Relaxed structures from a DFT study of interstitial C in Si (Fd-3m)

They can include metastable forms and reference structures, such as a clean host or a free molecule. Learned potentials proposed many of the starting structures, and made any amorphous part.

A periodic cell (CSi256, charge +1, net moment 1 μB), relaxed in r2SCAN:
257
Lattice="-10.8885 10.8885 10.8885 10.8885 -10.8885 10.8885 10.8885 10.8885 -10.8885" pbc="T T T"
Si 12.242 9.53 -6.822
Si 9.514 12.261 -6.817
Si 8.146 8.162 -5.467
Si 13.605 8.161 -5.473
Si 10.877 10.893 -5.469
Si 5.44 5.44 -5.439
Si 5.445 10.891 -5.441
Si 5.451 16.303 -5.392
Si 9.528 4.084 -4.084
Si 6.803 6.805 -4.085
Si 12.241 6.797 -4.121
Si 4.083 9.527 -4.084
Si 9.498 9.534 -4.124
Si 6.808 12.253 -4.081
Si 4.087 4.102 -4.049
Si 4.079 14.953 -4.049
Si 13.593 5.398 -2.791
Si 10.842 8.149 -2.791
Si 5.444 2.736 -2.691
Si 16.332 2.73 -2.723
Si 8.164 5.443 -2.724
Si 2.716 5.458 -2.702
Si 5.444 8.167 -2.723
Si 2.722 10.887 -2.723
Si 8.174 10.888 -2.723
Si 5.45 13.597 -2.702
Si 2.722 16.318 -2.691
Si 14.989 6.739 -1.477
Si 12.183 9.545 -1.477
Si 14.972 1.364 -1.366
Si 12.252 4.081 -1.368
Si 4.084 6.816 -1.353
Si 9.526 6.808 -1.368
Si 6.808 9.528 -1.366
Si 4.082 12.239 -1.353
Si 4.079 1.367 -1.343
Si 9.54 1.365 -1.345
Si 1.349 4.095 -1.349
Si 6.809 4.096 -1.345
Si 1.357 14.959 -1.345
Si 4.086 17.687 -1.343
Si 1.354 20.419 -1.343
Si 13.481 8.037 -0.238
Si 5.446 0.002 0.008
Si 10.901 0.001 0.008
Si 16.326 0.004 0.002
Si 21.766 0.009 0.008
Si 2.713 2.733 0.008
Si 8.173 2.729 0.005
Si 13.613 2.725 -0.004
Si 5.445 5.456 0.008
Si 10.895 5.451 -0.006
Si 2.718 8.172 0.002
Si 8.17 8.169 -0.004
Si 5.448 10.882 0.002
Si 2.721 13.598 0.008
Si -0.008 16.325 0.005
Si 5.453 16.321 0.008
Si 2.72 19.052 0.008
Si 4.083 -1.361 1.363
Si 14.971 -1.361 1.359
Si 20.406 -1.359 1.362
Si 1.338 1.384 1.364
Si 6.81 1.366 1.362
Si 12.26 1.365 1.364
Si 17.684 1.369 1.36
Si 4.08 4.093 1.362
Si 9.536 4.092 1.362
Si 14.969 4.089 1.36
Si 1.353 6.814 1.36
Si 6.809 6.815 1.364
Si 12.255 6.811 1.372
Si 4.083 9.527 1.359
Si 9.533 9.525 1.36
Si 1.356 12.239 1.364
Si 6.813 12.24 1.36
Si 4.086 14.961 1.362
Si 1.356 17.688 1.362
Si 2.711 0.01 2.713
Si 8.175 0.002 2.714
Si 13.621 0.003 2.721
Si 19.043 0.005 2.717
Si 5.446 2.731 2.714
Si 10.899 2.73 2.719
Si 16.329 2.73 2.725
Si -0.036 2.758 2.716
Si 13.623 5.45 2.73
Si 2.717 5.455 2.717
Si 8.174 5.454 2.719
Si -0.009 8.169 2.725
Si 5.447 8.177 2.721
Si 10.894 8.179 2.73
Si -2.728 10.876 2.73
Si 2.719 10.878 2.721
Si 8.174 10.885 2.725
Si -0.008 13.6 2.719
Si 5.449 13.599 2.717
Si 2.72 16.324 2.714
Si -0.009 19.052 2.714
Si 14.969 -4.088 4.087
Si 6.813 -1.364 4.067
Si 12.263 -1.364 4.072
Si 17.68 -1.358 4.072
Si 4.08 1.368 4.067
Si 9.537 1.365 4.072
Si 14.974 1.365 4.087
Si 1.349 4.096 4.071
Si 6.809 4.093 4.072
Si 12.251 4.091 4.089
Si -1.375 6.815 4.086
Si 4.08 6.819 4.072
Si 9.535 6.807 4.089
Si 1.356 9.525 4.087
Si 6.81 9.53 4.087
Si -1.369 12.247 4.089
Si 4.086 12.235 4.072
Si -4.086 14.964 4.089
Si 1.357 14.961 4.072
Si 6.817 14.958 4.071
Si -1.371 17.69 4.072
Si 4.086 17.686 4.067
Si 14.935 6.756 4.187
Si 12.2 9.49 4.187
Si -4.034 9.564 4.187
Si 8.178 -2.727 5.419
Si 13.609 -2.725 5.448
Si 5.449 0.005 5.415
Si 10.909 0.004 5.422
Si -2.725 2.731 5.441
Si 2.718 2.734 5.419
Si 8.177 2.732 5.423
Si 13.614 2.726 5.449
Si -0.009 5.446 5.441
Si 5.448 5.464 5.422
Si 2.72 8.165 5.448
Si 8.17 8.17 5.449
Si -0.004 10.884 5.449
Si 5.446 10.89 5.448
Si 2.718 13.59 5.422
Si -0.011 16.322 5.423
Si 5.448 16.321 5.419
Si 10.892 5.448 5.455
Si 13.588 8.144 5.523
Si -2.693 8.159 5.496
Si -5.423 10.91 5.523
Si 10.859 10.895 5.496
Si -2.726 13.607 5.455
Si 9.527 -6.805 6.808
Si 6.818 -4.097 6.769
Si 12.246 -4.087 6.808
Si 4.083 -1.361 6.761
Si 9.556 -1.368 6.765
Si 1.348 1.374 6.769
Si 6.814 1.369 6.768
Si 12.251 1.361 6.803
Si -1.361 4.083 6.808
Si 4.076 4.112 6.765
Si 9.527 4.082 6.805
Si -4.079 6.801 6.834
Si 1.357 6.802 6.808
Si 6.805 6.807 6.803
Si -6.806 9.527 6.843
Si -1.343 9.531 6.84
Si 4.083 9.527 6.805
Si 9.508 9.523 6.84
Si 1.361 12.247 6.803
Si 6.809 12.253 6.808
Si 4.09 14.943 6.765
Si 12.23 6.786 6.861
Si -4.064 12.268 6.861
Si 5.449 -2.728 8.103
Si 2.717 0.005 8.103
Si 8.212 0.017 8.097
Si 5.461 2.768 8.097
Si 10.88 -8.159 8.182
Si 8.161 -5.44 8.163
Si 10.88 -2.722 8.166
Si 0.004 2.717 8.163
Si 10.89 2.723 8.165
Si -2.714 5.436 8.182
Si 2.722 5.436 8.166
Si 8.167 5.446 8.165
Si -5.441 8.162 8.191
Si 0.014 8.16 8.186
Si 5.443 8.166 8.165
Si 10.874 8.166 8.198
Si -8.171 10.892 8.191
Si -2.708 10.888 8.198
Si 2.723 10.888 8.165
Si 8.152 10.894 8.186
Si -0.001 13.608 8.165
Si 6.871 -1.379 9.411
Si 4.066 1.427 9.412
Si 9.515 -9.516 9.54
Si 6.794 -6.783 9.533
Si 9.505 -4.072 9.533
Si 12.246 -1.362 9.523
Si -1.339 1.35 9.533
Si 9.529 1.358 9.52
Si -4.072 4.071 9.54
Si 1.372 4.061 9.533
Si 6.803 4.085 9.52
Si -1.35 6.793 9.54
Si 4.082 6.802 9.523
Si 9.514 6.801 9.544
Si -4.077 9.524 9.546
Si 1.371 9.528 9.536
Si 6.794 9.527 9.536
Si 5.574 0.129 10.65
Si 8.15 -8.148 10.894
Si 5.422 -5.415 10.894
Si 10.869 -5.429 10.894
Si 8.136 -2.7 10.894
Si 0.03 -0.022 10.894
Si 10.885 -0.003 10.884
Si -2.703 2.706 10.894
Si 2.744 2.692 10.894
Si 8.159 2.715 10.882
Si 0.015 5.425 10.894
Si 5.441 5.441 10.884
Si -2.711 8.157 10.897
Si 2.728 8.162 10.89
Si 8.154 8.165 10.897
Si 4.083 -1.361 11.534
Si 9.521 -1.359 12.248
Si 4.086 4.077 12.248
Si 1.37 6.797 12.248
Si 9.472 -6.75 12.256
Si 6.665 -3.944 12.274
Si 1.5 1.221 12.275
Si 6.799 1.355 12.261
Si -1.306 4.028 12.255
Si 9.519 4.074 12.25
Si -4.061 6.782 12.253
Si 6.795 6.801 12.253
Si -1.351 9.525 12.25
C 4.083 -1.361 13.299
Si 8.084 -5.363 13.608
Si 0.081 2.64 13.608
Si 5.432 2.716 13.618
Si -2.687 5.408 13.604
Si 2.725 5.436 13.614
Si 8.156 5.436 13.607
Si -5.434 8.156 13.601
Si 0.011 8.161 13.606
Si 5.434 8.163 13.609
Si 5.332 -2.61 13.848
Si 2.834 -0.112 13.848
Si 6.795 -6.791 14.975
Si -1.347 1.351 14.975
Si 1.371 4.069 14.975
Si -1.348 6.794 14.96
Si 4.12 1.41 15.076
Si -2.714 2.72 16.33
Si 0.002 5.435 16.33
Si 2.715 2.751 16.385
Si 1.356 1.365 17.722

A periodic cell (CSi256), relaxed in r2SCAN:
257
Lattice="-10.8885 10.8885 10.8885 10.8885 -10.8885 10.8885 10.8885 10.8885 -10.8885" pbc="T T T"
Si 10.875 8.169 -8.164
Si 9.487 6.827 -6.81
Si 12.242 9.523 -6.801
Si 9.509 12.231 -6.804
Si 6.801 14.964 -6.801
Si 6.912 9.633 -6.556
Si 10.861 5.459 -5.452
Si 13.605 8.167 -5.439
Si 10.886 10.886 -5.436
Si 8.163 13.608 -5.436
Si 5.444 16.328 -5.439
Si 5.457 5.381 -5.322
Si 8.23 8.152 -5.321
Si 5.43 10.952 -5.322
Si 9.521 4.089 -4.079
Si 12.239 6.806 -4.082
Si 4.083 14.961 -4.082
Si 4.07 4.036 -4.012
Si 6.812 6.799 -4.017
Si 4.076 9.534 -4.017
Si 9.574 9.54 -4.012
Si 6.818 12.296 -4.012
Si 5.448 2.691 -2.678
Si 2.712 5.435 -2.686
Si 8.178 5.432 -2.683
Si 13.606 5.441 -2.726
Si 5.444 8.166 -2.677
Si 10.919 8.162 -2.678
Si 2.709 10.901 -2.683
Si 8.175 10.898 -2.686
Si 5.439 13.641 -2.678
Si 9.536 1.358 -1.358
Si 12.252 4.073 -1.358
Si 17.689 4.074 -1.366
Si 14.97 6.802 -1.364
Si 4.079 17.693 -1.364
Si 4.078 1.338 -1.336
Si 1.35 4.073 -1.34
Si 6.809 4.07 -1.334
Si 4.077 6.8 -1.332
Si 9.54 6.801 -1.334
Si 1.347 9.532 -1.334
Si 6.81 9.533 -1.332
Si 4.078 12.263 -1.334
Si 2.716 2.71 0.013
Si 8.178 2.707 0.012
Si 13.623 2.704 -0.009
Si 19.048 2.706 -0.001
Si -0.012 5.438 0.013
Si 5.446 5.436 0.017
Si 10.903 5.432 0.012
Si 16.33 5.436 -0.004
Si 2.713 8.168 0.017
Si 8.174 8.164 0.018
Si 5.442 10.897 0.018
Si 2.71 13.625 0.012
Si 2.714 19.052 -0.004
Si 1.348 1.348 1.363
Si 6.811 1.348 1.367
Si 12.341 1.269 1.361
Si 17.676 1.343 1.354
Si 9.566 4.044 1.369
Si 4.08 4.073 1.37
Si 14.976 4.069 1.358
Si 1.351 6.802 1.37
Si 6.816 6.794 1.371
Si 12.262 6.799 1.367
Si 4.072 9.538 1.371
Si 9.537 9.531 1.37
Si 1.322 12.288 1.369
Si 6.808 12.259 1.37
Si 4.076 14.985 1.367
Si 1.346 17.698 1.358
Si 5.444 -2.722 2.721
Si 10.901 -2.725 2.724
Si 13.765 -0.155 2.683
Si 2.714 -0.011 2.72
Si 8.178 -0.012 2.722
Si 19.027 -0.027 2.721
Si -0.016 2.707 2.724
Si 5.446 2.711 2.723
Si 10.95 2.66 2.711
Si 16.335 2.709 2.724
Si 2.715 5.437 2.723
Si 8.19 5.42 2.719
Si 13.622 5.432 2.722
Si -0.012 8.169 2.723
Si 5.444 8.166 2.721
Si 10.899 8.164 2.723
Si 2.697 10.913 2.719
Si 8.173 10.895 2.723
Si 5.441 13.622 2.723
Si -0.063 13.673 2.711
Si 2.71 16.345 2.722
Si 16.332 -2.722 3.368
Si 4.077 -4.074 4.079
Si 9.534 -4.079 4.088
Si 6.81 -1.371 4.079
Si 12.289 -1.383 4.078
Si 4.08 1.348 4.075
Si 9.55 1.343 4.076
Si 14.993 1.321 4.078
Si 1.349 4.072 4.076
Si 6.814 4.072 4.076
Si 12.267 4.059 4.076
Si -1.375 6.803 4.075
Si 4.08 6.802 4.076
Si 9.538 6.796 4.076
Si 1.349 9.537 4.076
Si 6.807 9.53 4.077
Si -1.38 12.273 4.076
Si 4.073 12.261 4.076
Si 1.337 14.99 4.076
Si 14.864 -4.189 4.333
Si 5.443 -5.429 5.431
Si 8.171 -2.723 5.449
Si 5.444 -0.015 5.431
Si 10.915 -0.015 5.437
Si 2.717 2.71 5.429
Si 8.181 2.707 5.429
Si 13.625 2.695 5.437
Si -0.012 5.439 5.429
Si 5.448 5.438 5.428
Si 10.903 5.429 5.429
Si -2.738 8.167 5.431
Si 2.716 8.171 5.428
Si 8.172 8.162 5.428
Si -5.445 10.893 5.449
Si -0.015 10.903 5.429
Si 5.439 10.894 5.428
Si -2.738 13.638 5.437
Si 2.707 13.625 5.429
Si 10.89 -5.441 5.452
Si 13.546 -2.708 5.567
Si 9.527 -6.805 6.806
Si 6.805 -4.083 6.807
Si 4.082 -1.362 6.807
Si 9.537 -1.362 6.806
Si 6.811 1.341 6.779
Si 1.36 1.361 6.806
Si 12.255 1.355 6.809
Si -1.362 4.083 6.806
Si 4.081 4.07 6.775
Si 9.535 4.075 6.788
Si -4.084 6.805 6.807
Si 1.348 6.803 6.775
Si 6.806 6.804 6.786
Si 12.269 6.799 6.779
Si -6.805 9.528 6.807
Si -1.382 9.533 6.779
Si 4.081 9.529 6.786
Si 9.539 9.529 6.775
Si -4.084 12.26 6.806
Si 1.352 12.258 6.788
Si 6.807 12.262 6.775
Si 4.077 14.991 6.779
Si 12.202 -4.096 6.877
Si 5.443 2.697 8.122
Si 2.71 5.433 8.119
Si 8.172 5.438 8.136
Si -0.026 8.165 8.122
Si 5.444 8.166 8.142
Si 10.913 8.168 8.122
Si 2.715 10.894 8.136
Si 8.177 10.9 8.119
Si 5.445 13.635 8.122
Si 10.887 -8.168 8.169
Si 8.163 -5.447 8.17
Si 5.444 -2.722 8.168
Si 10.857 -2.718 8.21
Si 2.724 0.002 8.17
Si 8.17 0.003 8.162
Si 0.001 2.723 8.169
Si 10.888 2.722 8.163
Si -2.72 5.447 8.17
Si 13.607 5.44 8.162
Si -5.445 8.166 8.167
Si -8.169 10.886 8.17
Si -2.72 10.893 8.162
Si -0.001 13.611 8.163
Si 6.806 -1.358 9.525
Si -1.351 1.372 9.549
Si 4.087 1.37 9.522
Si 9.523 1.371 9.531
Si 6.807 4.048 9.463
Si 1.367 4.09 9.517
Si 12.239 4.087 9.531
Si -1.353 6.81 9.522
Si 4.062 6.785 9.469
Si 9.562 6.803 9.463
Si -4.08 9.528 9.525
Si 1.325 9.529 9.462
Si 6.825 9.548 9.469
Si 12.24 9.523 9.522
Si 9.52 12.243 9.517
Si 4.08 12.284 9.463
Si 9.504 -4.088 9.553
Si 1.383 -1.357 9.553
Si -4.079 4.106 9.553
Si 5.431 5.391 10.79
Si 2.668 8.153 10.79
Si 8.22 8.18 10.79
Si 5.457 10.942 10.79
Si 2.737 -2.725 10.901
Si 8.15 -2.72 10.901
Si 0.011 0.006 10.902
Si 5.446 0.008 10.884
Si 10.873 0.012 10.901
Si -2.717 2.734 10.902
Si 2.728 2.738 10.888
Si 8.153 2.74 10.88
Si -5.447 5.46 10.901
Si 0.015 5.451 10.888
Si 10.87 5.457 10.88
Si -2.715 8.169 10.884
Si -5.442 10.873 10.901
Si 0.017 10.876 10.88
Si 10.872 10.882 10.888
Si 6.671 6.939 12.005
Si 4.216 9.394 12.005
Si 6.8 1.376 12.246
Si 4.1 4.102 12.242
Si 9.435 4.175 12.25
Si 1.379 6.822 12.242
Si -1.347 9.523 12.246
Si 9.509 9.51 12.242
Si 9.514 -6.818 12.252
Si 6.794 -4.088 12.251
Si 4.093 -1.356 12.251
Si 9.514 -1.355 12.256
Si 1.373 1.373 12.252
Si -1.349 4.096 12.252
Si -4.079 6.816 12.251
Si -6.811 9.517 12.251
C 5.444 8.166 12.523
Si 8.155 -5.452 13.608
Si 5.444 -2.722 13.61
Si 2.732 0.007 13.608
Si 8.154 0.012 13.611
Si 0.014 2.737 13.612
Si 5.441 2.735 13.613
Si -2.715 5.455 13.608
Si 2.748 5.471 13.61
Si 8.011 5.599 13.571
Si 4.092 -4.089 14.967
Si 1.374 -1.358 14.964
Si 6.795 -1.356 14.967
Si -1.35 1.372 14.965
Si 4.087 1.369 14.976
Si -4.081 4.096 14.964
Si 1.379 4.101 14.973
Si 6.783 4.124 14.966
Si 2.737 -2.722 16.32
Si 0.011 0.005 16.318
Si -2.718 2.734 16.318
Si 2.724 2.724 16.34
Si 1.36 1.361 17.695

A periodic cell (CSi256, charge -1, net moment 1 μB), relaxed in r2SCAN:
257
Lattice="-10.8885 10.8885 10.8885 10.8885 -10.8885 10.8885 10.8885 10.8885 -10.8885" pbc="T T T"
Si 10.869 8.168 -8.166
Si 9.481 6.825 -6.813
Si 12.236 9.522 -6.801
Si 9.502 12.226 -6.802
Si 6.8 14.958 -6.801
Si 6.899 9.626 -6.556
Si 10.857 5.462 -5.454
Si 13.602 8.167 -5.439
Si 10.881 10.883 -5.433
Si 8.161 13.606 -5.43
Si 5.445 16.324 -5.44
Si 5.449 5.386 -5.337
Si 8.224 8.161 -5.337
Si 5.456 10.956 -5.317
Si 9.52 4.09 -4.079
Si 12.236 6.807 -4.081
Si 4.084 14.957 -4.085
Si 4.077 4.041 -4.012
Si 6.81 6.8 -4.031
Si 4.08 9.53 -4.034
Si 9.569 9.533 -4.012
Si 6.815 12.306 -3.995
Si 5.444 2.691 -2.675
Si 10.886 2.724 -2.725
Si 2.711 5.433 -2.684
Si 8.173 5.437 -2.69
Si 13.604 5.442 -2.726
Si 5.443 8.167 -2.685
Si 10.919 8.166 -2.675
Si 2.717 10.893 -2.692
Si 8.177 10.899 -2.684
Si 5.441 13.651 -2.667
Si 9.539 1.355 -1.356
Si 12.255 4.071 -1.356
Si 17.688 4.072 -1.365
Si 14.97 6.801 -1.363
Si 4.079 17.692 -1.364
Si 4.079 1.336 -1.333
Si 1.352 4.071 -1.338
Si 6.811 4.071 -1.336
Si 4.079 6.8 -1.335
Si 9.539 6.799 -1.336
Si 1.349 9.533 -1.336
Si 6.81 9.531 -1.335
Si 4.077 12.261 -1.336
Si 2.713 2.707 0.016
Si 8.179 2.708 0.011
Si 13.618 2.698 -0.005
Si 19.044 2.702 0.002
Si -0.014 5.436 0.015
Si 5.445 5.436 0.016
Si 10.902 5.431 0.011
Si 16.328 5.434 -0.003
Si 2.714 8.167 0.015
Si 8.174 8.165 0.016
Si 5.443 10.896 0.015
Si 2.71 13.624 0.011
Si 2.713 19.051 -0.005
Si 1.345 1.346 1.366
Si 6.813 1.347 1.367
Si 12.354 1.256 1.375
Si 17.674 1.334 1.353
Si 9.567 4.043 1.371
Si 4.08 4.072 1.369
Si 14.976 4.063 1.357
Si 1.351 6.802 1.369
Si 6.815 6.795 1.37
Si 12.263 6.797 1.367
Si 4.072 9.538 1.37
Si 9.538 9.53 1.369
Si 1.321 12.289 1.37
Si 6.808 12.26 1.369
Si 4.076 14.985 1.367
Si 1.343 17.699 1.357
Si 5.444 -2.72 2.724
Si 10.908 -2.724 2.725
Si 13.805 -0.195 2.682
Si 2.712 -0.014 2.721
Si 8.182 -0.012 2.722
Si 19.018 -0.035 2.731
Si -0.02 2.704 2.729
Si 5.447 2.709 2.722
Si 10.953 2.657 2.706
Si 16.334 2.702 2.725
Si 2.714 5.436 2.724
Si 8.19 5.42 2.717
Si 13.622 5.428 2.722
Si -0.012 8.169 2.722
Si 5.444 8.167 2.721
Si 10.901 8.163 2.722
Si 2.698 10.912 2.718
Si 8.174 10.896 2.724
Si 5.441 13.622 2.722
Si -0.063 13.674 2.709
Si 2.708 16.345 2.722
Si 16.138 -2.527 3.394
Si 4.076 -4.073 4.079
Si 9.54 -4.079 4.088
Si 6.813 -1.369 4.08
Si 12.308 -1.395 4.079
Si 4.08 1.345 4.074
Si 9.556 1.34 4.076
Si 15.005 1.302 4.079
Si 1.348 4.07 4.077
Si 6.816 4.07 4.076
Si 12.27 4.054 4.076
Si -1.376 6.802 4.075
Si 4.08 6.802 4.077
Si 9.54 6.794 4.076
Si 1.349 9.537 4.076
Si 6.808 9.53 4.077
Si -1.381 12.275 4.077
Si 4.073 12.261 4.076
Si 1.335 14.991 4.077
Si 14.872 -4.178 4.333
Si 5.443 -5.428 5.431
Si 8.174 -2.723 5.449
Si 5.445 -0.016 5.432
Si 10.926 -0.023 5.428
Si 2.716 2.708 5.429
Si 8.184 2.704 5.427
Si 13.633 2.684 5.428
Si -0.012 5.44 5.431
Si 5.45 5.437 5.428
Si 10.906 5.426 5.428
Si -2.739 8.167 5.431
Si 2.716 8.171 5.429
Si 8.173 8.16 5.428
Si -5.446 10.897 5.449
Si -0.017 10.904 5.428
Si 5.439 10.894 5.429
Si -2.74 13.642 5.435
Si 2.706 13.627 5.428
Si 10.892 -5.439 5.459
Si 13.542 -2.735 5.571
Si 9.527 -6.805 6.807
Si 6.807 -4.082 6.807
Si 4.081 -1.362 6.807
Si 9.542 -1.362 6.804
Si 6.811 1.341 6.779
Si 1.359 1.359 6.806
Si 12.259 1.351 6.806
Si -1.362 4.083 6.807
Si 4.081 4.068 6.774
Si 9.536 4.074 6.787
Si -4.084 6.804 6.807
Si 1.348 6.804 6.777
Si 6.807 6.803 6.787
Si 12.269 6.799 6.779
Si -6.805 9.529 6.807
Si -1.383 9.534 6.778
Si 4.081 9.529 6.787
Si 9.542 9.529 6.774
Si -4.085 12.263 6.807
Si 1.352 12.258 6.787
Si 6.806 12.262 6.777
Si 4.076 14.994 6.778
Si 12.192 -4.093 6.894
Si 5.445 2.698 8.123
Si 2.712 5.431 8.118
Si 8.174 5.436 8.136
Si -0.027 8.168 8.122
Si 5.444 8.166 8.142
Si 10.912 8.165 8.123
Si 2.714 10.896 8.136
Si 8.179 10.898 8.118
Si 5.442 13.637 8.122
Si 10.887 -8.169 8.17
Si 8.162 -5.448 8.172
Si 5.444 -2.723 8.167
Si 10.848 -2.719 8.221
Si 2.724 0.003 8.172
Si 8.173 0.001 8.16
Si 0.002 2.724 8.17
Si 10.892 2.718 8.159
Si -2.719 5.448 8.172
Si 13.609 5.437 8.16
Si -5.444 8.167 8.167
Si -8.17 10.886 8.172
Si -2.72 10.895 8.162
Si 6.806 -1.358 9.524
Si 4.087 1.372 9.523
Si 9.524 1.37 9.529
Si 1.368 4.09 9.518
Si 6.805 4.051 9.465
Si 12.24 4.086 9.529
Si -1.351 6.81 9.524
Si 4.063 6.781 9.467
Si 9.559 6.805 9.465
Si -4.079 9.528 9.525
Si 1.324 9.531 9.462
Si 6.829 9.547 9.467
Si 12.238 9.523 9.523
Si 9.52 12.242 9.518
Si 4.079 12.286 9.462
Si 9.497 -4.088 9.561
Si 1.385 -1.357 9.556
Si -1.35 1.37 9.55
Si -4.079 4.113 9.561
Si 5.439 5.402 10.793
Si 2.67 8.154 10.778
Si 8.208 8.171 10.793
Si 5.456 10.94 10.778
Si 2.739 -2.724 10.903
Si 8.144 -2.721 10.907
Si 0.015 0.008 10.905
Si 5.447 0.009 10.883
Si 10.875 0.012 10.9
Si -2.714 2.736 10.903
Si 2.732 2.743 10.892
Si 8.155 2.741 10.878
Si -5.446 5.466 10.907
Si 0.02 5.454 10.89
Si 10.869 5.455 10.878
Si -2.712 8.171 10.885
Si -5.443 10.871 10.903
Si 0.023 10.88 10.883
Si 10.867 10.878 10.892
Si 6.668 6.942 12.032
Si 4.233 9.377 11.987
Si 6.8 1.378 12.245
Si 4.102 4.112 12.242
Si 1.387 6.824 12.241
Si -1.342 9.523 12.246
Si 9.498 9.508 12.242
Si 9.512 -6.821 12.253
Si 6.79 -4.09 12.255
Si 4.095 -1.355 12.252
Si 9.513 -1.354 12.256
Si 1.376 1.377 12.255
Si -1.346 4.098 12.253
Si 9.433 4.177 12.251
Si -4.077 6.82 12.255
Si -6.812 9.515 12.252
C 5.447 8.163 12.54
Si 8.154 -5.455 13.61
Si 5.442 -2.722 13.613
Si 2.735 0.01 13.61
Si 8.153 0.014 13.61
Si 0.018 2.741 13.618
Si 5.442 2.741 13.611
Si -2.712 5.457 13.61
Si 2.757 5.48 13.62
Si 8.009 5.601 13.562
Si 4.091 -4.091 14.969
Si 1.376 -1.358 14.963
Si 6.794 -1.354 14.968
Si -1.349 1.374 14.965
Si 4.088 1.374 14.976
Si -4.08 4.097 14.964
Si 1.384 4.108 14.975
Si 6.785 4.129 14.964
Si 2.737 -2.723 16.32
Si 0.014 0.005 16.317
Si -2.718 2.734 16.319
Si 2.727 2.729 16.344
Si 1.363 1.363 17.695
